Relaxed structures: Pnnm CrB4(001) on Pc Ag2ZnSiO4(010)

3 cells of CrB4(001) on 2 of Ag2ZnSiO4(010), with [010] along [100]; the film is strained by −0.1% and −2.1% in the plane and +0.9% along its normal. The learned potential PET-MAD placed the film on the substrate, for up to three pairs of terminations. DFT then relaxed up to 6 Å on each side of the interface, with the rest of the substrate held and the rest of the film rigid, and the same atoms of each slab alone.

The interface (40 Ag, 84 B, 21 Cr, 80 O, 20 Si and 20 Zn atoms), relaxed in r2SCAN+rVV10:
265
Lattice="5.4185 0 0 -0.2337 13.8935 0 0 0 50.4" pbc="T T F"
O 2.254 6.5 7.322
O 2.137 13.447 7.322
O 1.981 3.814 7.675
O 1.865 10.761 7.675
Ag 0.22 0.048 7.786
Ag 2.627 1.662 7.821
Ag 0.103 6.994 7.786
Ag 2.51 8.609 7.821
Zn 0.157 3.638 8.049
Zn 0.04 10.585 8.049
O 4.333 5.029 8.055
O 4.216 11.976 8.055
Si 2.706 5.21 8.172
Si 2.589 12.157 8.172
O 4.94 2.003 8.777
O 4.824 8.95 8.777
O 2.274 5.394 9.765
O 2.158 12.341 9.765
Si -0.013 1.705 10.331
Si -0.13 8.652 10.331
O 1.584 1.45 10.438
O 1.467 8.396 10.438
Ag -0.053 5.235 10.492
Ag -0.17 12.182 10.492
O 4.604 0.392 10.869
Ag 2.695 3.416 10.863
Zn 2.59 6.918 10.918
O 4.487 7.338 10.869
Ag 2.578 10.363 10.863
Zn 2.474 13.865 10.918
O 5.011 3.042 11.195
O 4.894 9.989 11.195
O 2.245 6.499 12.807
O 2.128 13.446 12.807
Zn -0.03 3.457 13.055
O 1.874 3.853 13.129
Ag -0.05 6.924 13.101
Zn -0.147 10.403 13.055
O 1.758 10.8 13.129
Ag -0.167 13.871 13.101
Ag 2.66 1.725 13.601
O 4.268 4.944 13.584
Ag 2.543 8.672 13.601
O 4.151 11.891 13.584
Si 2.656 5.177 13.687
Si 2.539 12.124 13.687
O 4.977 1.953 14.212
O 4.86 8.9 14.212
O 2.209 5.426 15.242
O 2.092 12.373 15.242
Si 0.005 1.704 15.766
Si -0.112 8.651 15.766
O 1.617 1.471 15.87
Ag 5.311 5.198 15.853
O 1.5 8.418 15.87
Ag 5.194 12.145 15.853
O 4.642 0.38 16.325
O 4.525 7.327 16.325
Ag 2.718 3.451 16.352
Zn 2.621 6.93 16.398
Ag 2.601 10.398 16.352
Zn 2.504 13.877 16.398
O 5.013 3.026 16.647
O 4.896 9.972 16.647
O 2.245 6.499 18.266
O 2.128 13.446 18.266
Zn -0.03 3.457 18.514
Zn -0.147 10.403 18.514
O 1.874 3.853 18.588
Ag -0.05 6.924 18.56
O 1.758 10.8 18.588
Ag -0.167 13.871 18.56
O 4.268 4.944 19.043
O 4.151 11.891 19.043
Ag 2.66 1.725 19.06
Si 2.656 5.177 19.146
Ag 2.543 8.672 19.06
Si 2.539 12.124 19.146
O 4.977 1.953 19.671
O 4.86 8.9 19.671
O 2.209 5.426 20.701
O 2.092 12.373 20.701
Si 0.005 1.704 21.226
Si -0.112 8.651 21.226
O 1.617 1.471 21.329
Ag 5.311 5.198 21.312
O 1.5 8.418 21.329
Ag 5.194 12.145 21.312
O 4.642 0.38 21.784
Ag 2.718 3.451 21.812
O 4.525 7.327 21.784
Ag 2.601 10.398 21.812
Zn 2.621 6.93 21.858
Zn 2.504 13.877 21.858
O 5.013 3.026 22.106
O 4.896 9.972 22.106
O 2.245 6.499 23.725
O 2.128 13.446 23.725
Zn -0.03 3.457 23.973
O 1.874 3.853 24.047
Ag -0.05 6.924 24.019
Zn -0.147 10.403 23.973
O 1.758 10.8 24.047
Ag -0.167 13.871 24.019
Ag 2.66 1.725 24.519
O 4.268 4.944 24.502
Ag 2.543 8.672 24.519
O 4.151 11.891 24.502
Si 2.656 5.177 24.605
Si 2.539 12.124 24.605
O 4.977 1.953 25.13
O 4.86 8.9 25.13
O 2.209 5.426 26.16
O 2.092 12.373 26.16
Si 0.005 1.704 26.685
Si -0.112 8.651 26.685
O 1.617 1.471 26.788
Ag 5.311 5.198 26.771
O 1.5 8.418 26.788
Ag 5.194 12.145 26.771
O 4.642 0.38 27.243
O 4.525 7.327 27.243
Ag 2.718 3.451 27.271
Zn 2.621 6.93 27.317
Ag 2.601 10.398 27.271
Zn 2.504 13.877 27.317
O 5.013 3.026 27.565
O 4.896 9.972 27.565
O 2.073 6.576 29.126
O 1.865 13.509 29.13
Ag 5.251 0.253 29.436
Zn 5.355 3.638 29.422
O 1.875 3.902 29.41
Ag 5.262 7.209 29.523
Zn 5.125 10.51 29.478
O 1.599 10.833 29.505
O 3.971 12.024 29.572
Ag 2.785 1.787 29.714
O 4.215 5.179 29.697
Ag 2.71 8.747 29.736
Si 2.615 5.265 29.938
Si 2.406 12.185 29.945
O 4.98 2.946 31.198
O 4.391 9.673 31.175
O 1.148 8.099 31.441
O 2.187 5.404 31.512
O 2.139 12.425 31.552
O 4.8 0.351 31.651
O 1.819 1.548 31.921
Si 0.204 1.713 32.006
Si 5.189 8.601 32.076
Zn 3.061 0.088 32.605
Zn 2.29 6.981 32.609
Ag 0.084 12.315 32.621
Ag 2.753 3.586 32.693
O 4.248 7.388 32.652
Ag -0.056 5.059 32.81
Ag 2.963 10.782 33.037
O 0.121 9.348 33.538
O 5.237 1.98 33.612
B 0.585 2.354 34.733
B 2.155 7.487 34.716
Cr 4.214 8.166 34.686
B 0.817 8.892 34.723
B 2.413 13.754 34.729
Cr 4.31 3.469 34.841
B 0.885 4.165 34.807
B 2.546 4.465 34.811
B 0.598 7.09 34.805
B 2.524 9.24 34.776
B 0.422 11.715 34.775
B 2.236 2.804 34.882
B 2.104 12.016 34.871
Cr 4.101 12.732 34.861
B 0.77 13.387 34.907
B 5.309 0.119 36.128
B 3.637 0.426 36.116
B 3.333 2.208 36.14
B 5.246 4.731 36.147
B 3.571 5.095 36.093
B 4.911 6.528 36.051
B 3.227 6.885 36.066
B 5.191 9.336 36.15
B 3.518 9.691 36.141
B 4.849 11.128 36.114
Cr 1.62 1.156 36.174
B 5.018 1.921 36.188
Cr 1.535 5.813 36.192
Cr 1.463 10.417 36.203
B 3.184 11.48 36.176
B 0.61 2.421 37.585
B 2.299 2.737 37.571
Cr 4.289 3.485 37.59
B 0.86 4.235 37.58
B 2.559 4.553 37.568
B 0.522 7.043 37.56
B 2.223 7.357 37.562
Cr 4.21 8.11 37.575
B 0.784 8.853 37.572
B 2.478 9.164 37.57
B 0.441 11.673 37.576
B 2.135 11.992 37.589
Cr 4.129 12.744 37.599
B 0.704 13.484 37.574
B 2.396 13.802 37.576
B 5.337 0.089 39.005
B 3.643 0.42 39.005
Cr 1.617 1.163 39.005
B 5.012 1.907 39.005
B 3.317 2.237 39.005
B 5.259 4.721 39.005
B 3.565 5.051 39.005
Cr 1.54 5.794 39.005
B 4.934 6.538 39.005
B 3.239 6.868 39.005
B 5.181 9.352 39.005
B 3.487 9.683 39.005
Cr 1.462 10.425 39.005
B 4.856 11.169 39.005
B 3.161 11.499 39.005
B 0.6 2.41 40.42
B 2.287 2.739 40.418
Cr 4.287 3.481 40.411
B 0.872 4.219 40.418
B 2.558 4.551 40.417
B 0.522 7.041 40.42
B 2.209 7.37 40.418
Cr 4.209 8.113 40.411
B 0.794 8.85 40.418
B 2.48 9.182 40.417
B 0.444 11.672 40.42
B 2.131 12.002 40.418
Cr 4.131 12.744 40.411
B 0.716 13.481 40.418
B 2.402 13.814 40.417
Cr 1.618 1.163 41.809
Cr 1.54 5.794 41.809
Cr 1.462 10.425 41.809
B 5.326 0.094 41.865
B 3.644 0.457 41.896
B 5.011 1.869 41.9
B 3.331 2.232 41.864
B 5.248 4.725 41.865
B 3.566 5.088 41.896
B 4.933 6.5 41.9
B 3.253 6.863 41.864
B 5.17 9.356 41.865
B 3.488 9.719 41.896
B 4.855 11.132 41.9
B 3.175 11.494 41.864
B 2.222 2.832 43.084
Cr 4.289 3.478 43.138
B 0.94 4.124 43.082
B 2.144 7.463 43.084
Cr 4.211 8.109 43.138
B 0.862 8.755 43.082
B 2.067 12.094 43.084
Cr 4.133 12.741 43.138
B 0.784 13.386 43.082
B 0.614 2.479 43.161
B 2.547 4.479 43.156
B 0.536 7.11 43.161
B 2.469 9.11 43.156
B 0.458 11.741 43.161
B 2.391 13.741 43.156

The strained slab of Pnnm CrB4(001) alone (84 B and 21 Cr atoms), relaxed in r2SCAN+rVV10:
105
Lattice="5.4185 0 0 -0.2337 13.8935 0 0 0 21.6" pbc="T T F"
B 2.611 0.173 6.592
B 0.553 2.811 6.591
B 2.533 4.805 6.592
B 0.475 7.442 6.591
B 2.455 9.436 6.592
B 0.398 12.073 6.59
B 2.162 3.178 6.704
Cr 4.253 3.808 6.673
B 0.924 4.438 6.704
B 2.084 7.809 6.703
Cr 4.175 8.44 6.673
B 0.846 9.07 6.704
B 2.006 12.44 6.703
Cr 4.097 13.07 6.673
B 0.769 13.7 6.704
B 5.286 0.421 7.935
B 3.626 0.785 7.897
Cr 1.582 1.492 7.926
B 4.956 2.2 7.897
B 3.296 2.563 7.934
B 5.209 5.053 7.935
B 3.548 5.416 7.898
Cr 1.504 6.124 7.926
B 4.878 6.831 7.897
B 3.218 7.194 7.934
B 5.13 9.684 7.935
B 3.47 10.047 7.898
Cr 1.426 10.755 7.926
B 4.801 11.462 7.897
B 3.14 11.825 7.934
B 2.602 0.248 9.371
B 0.562 2.736 9.371
B 2.259 3.061 9.375
Cr 4.252 3.808 9.402
B 0.827 4.554 9.374
B 2.524 4.88 9.371
B 0.484 7.367 9.371
B 2.181 7.692 9.375
Cr 4.174 8.439 9.402
B 0.75 9.185 9.375
B 2.446 9.511 9.371
B 0.406 11.998 9.371
B 2.103 12.323 9.375
Cr 4.096 13.07 9.402
B 0.672 13.816 9.374
B 5.301 0.418 10.801
B 3.607 0.749 10.801
Cr 1.582 1.491 10.801
B 4.976 2.235 10.802
B 3.282 2.566 10.801
B 5.223 5.049 10.801
B 3.529 5.38 10.801
Cr 1.504 6.122 10.801
B 4.898 6.866 10.802
B 3.204 7.197 10.801
B 5.145 9.68 10.801
B 3.451 10.011 10.801
Cr 1.426 10.754 10.801
B 4.82 11.498 10.802
B 3.126 11.828 10.801
B 2.6 0.249 12.213
B 0.565 2.738 12.216
B 2.251 3.068 12.214
Cr 4.251 3.81 12.207
B 0.836 4.547 12.214
B 2.522 4.88 12.213
B 0.487 7.37 12.216
B 2.173 7.699 12.214
Cr 4.173 8.441 12.207
B 0.758 9.178 12.214
B 2.444 9.511 12.213
B 0.409 12.001 12.216
B 2.095 12.33 12.214
Cr 4.096 13.072 12.207
B 0.68 13.81 12.214
Cr 1.582 1.491 13.605
Cr 1.504 6.122 13.605
Cr 1.426 10.754 13.605
B 5.291 0.422 13.662
B 3.609 0.786 13.693
B 4.975 2.198 13.696
B 3.295 2.56 13.66
B 5.213 5.053 13.662
B 3.531 5.417 13.693
B 4.897 6.829 13.696
B 3.217 7.191 13.66
B 5.135 9.684 13.662
B 3.453 10.048 13.693
B 4.819 11.46 13.696
B 3.139 11.822 13.66
B 2.187 3.16 14.88
Cr 4.253 3.807 14.934
B 0.904 4.452 14.878
B 2.109 7.792 14.88
Cr 4.175 8.438 14.934
B 0.826 9.084 14.878
B 2.031 12.423 14.88
Cr 4.097 13.069 14.934
B 0.749 13.715 14.878
B 2.589 0.176 14.952
B 0.578 2.807 14.957
B 2.511 4.807 14.952
B 0.5 7.439 14.957
B 2.434 9.438 14.952
B 0.423 12.07 14.957
